Relaxed crystal structures

Ca3Pt3Al (Cmcm), relaxed in r2SCAN:
{"group": "Cmcm", "cell": {"a": 4.129, "b": 10.622, "c": 13.988}, "sites": [["Ca", "4c", 0, 0.0043, 0.25], ["Ca", "8f", 0, 0.2872, 0.1068], ["Pt", "4c", 0, 0.7064, 0.25], ["Pt", "8f", 0, 0.424, 0.5851], ["Al", "4a", 0, 0, 0]]}

Sr3Zn3Al (C2/m), relaxed in r2SCAN:
{"group": "C2/m", "cell": {"a": 11.499, "b": 4.674, "c": 15.745, "beta": 110.76}, "sites": [["Sr", "4i", 0.0384, 0, 0.3901], ["Sr", "4i", 0.104, 0, 0.9212], ["Sr", "4i", 0.2622, 0, 0.2352], ["Zn", "4i", 0.3597, 0, 0.4594], ["Zn", "4i", 0.4074, 0, 0.9204], ["Zn", "4i", 0.4327, 0, 0.7621], ["Al", "4i", 0.2519, 0, 0.6005]]}

Sr3Zn3Al (Cmcm), relaxed in r2SCAN:
{"group": "Cmcm", "cell": {"a": 4.543, "b": 11.565, "c": 14.646}, "sites": [["Sr", "4c", 0, 0.9853, 0.25], ["Sr", "8f", 0, 0.2726, 0.104], ["Zn", "4c", 0, 0.6806, 0.25], ["Zn", "8f", 0, 0.442, 0.5855], ["Al", "4a", 0, 0, 0]]}

Ti3AlH3 (Pm-3n), relaxed in r2SCAN:
{"group": "Pm-3n", "cell": {"a": 5.296}, "sites": [["Ti", "6c", 0.25, 0, 0.5], ["Al", "2a", 0, 0, 0], ["H", "6d", 0.25, 0.5, 0]]}

La3AlBr3 (Pm-3m), relaxed in r2SCAN:
{"group": "Pm-3m", "cell": {"a": 6.179}, "sites": [["La", "3c", 0, 0.5, 0.5], ["Al", "1b", 0.5, 0.5, 0.5], ["Br", "3d", 0.5, 0, 0]]}

Nd3AlGe3 (Imm2), relaxed in r2SCAN:
{"group": "Imm2", "cell": {"a": 4.076, "b": 4.449, "c": 18.675}, "sites": [["Nd", "2a", 0, 0, 0], ["Nd", "2a", 0, 0, 0.3673], ["Nd", "2b", 0, 0.5, 0.6797], ["Al", "2b", 0, 0.5, 0.25], ["Ge", "2a", 0, 0, 0.5307], ["Ge", "2a", 0, 0, 0.8297], ["Ge", "2b", 0, 0.5, 0.1178]]}

Nd3AlGe3 (Cmcm), relaxed in r2SCAN:
{"group": "Cmcm", "cell": {"a": 4.277, "b": 10.992, "c": 14.12}, "sites": [["Nd", "4c", 0, 1.0113, 0.25], ["Nd", "8f", 0, 0.298, 0.1001], ["Ge", "4c", 0, 0.7332, 0.25], ["Ge", "8f", 0, 0.4146, 0.6011], ["Al", "4a", 0, 0, 0]]}

Ca3AlGe3 (Imm2), relaxed in r2SCAN:
{"group": "Imm2", "cell": {"a": 4.06, "b": 4.541, "c": 18.328}, "sites": [["Ca", "2a", 0, 0, 0], ["Ca", "2a", 0, 0, 0.3679], ["Ca", "2b", 0, 0.5, 0.6777], ["Al", "2b", 0, 0.5, 0.2515], ["Ge", "2a", 0, 0, 0.5332], ["Ge", "2a", 0, 0, 0.8287], ["Ge", "2b", 0, 0.5, 0.1164]]}
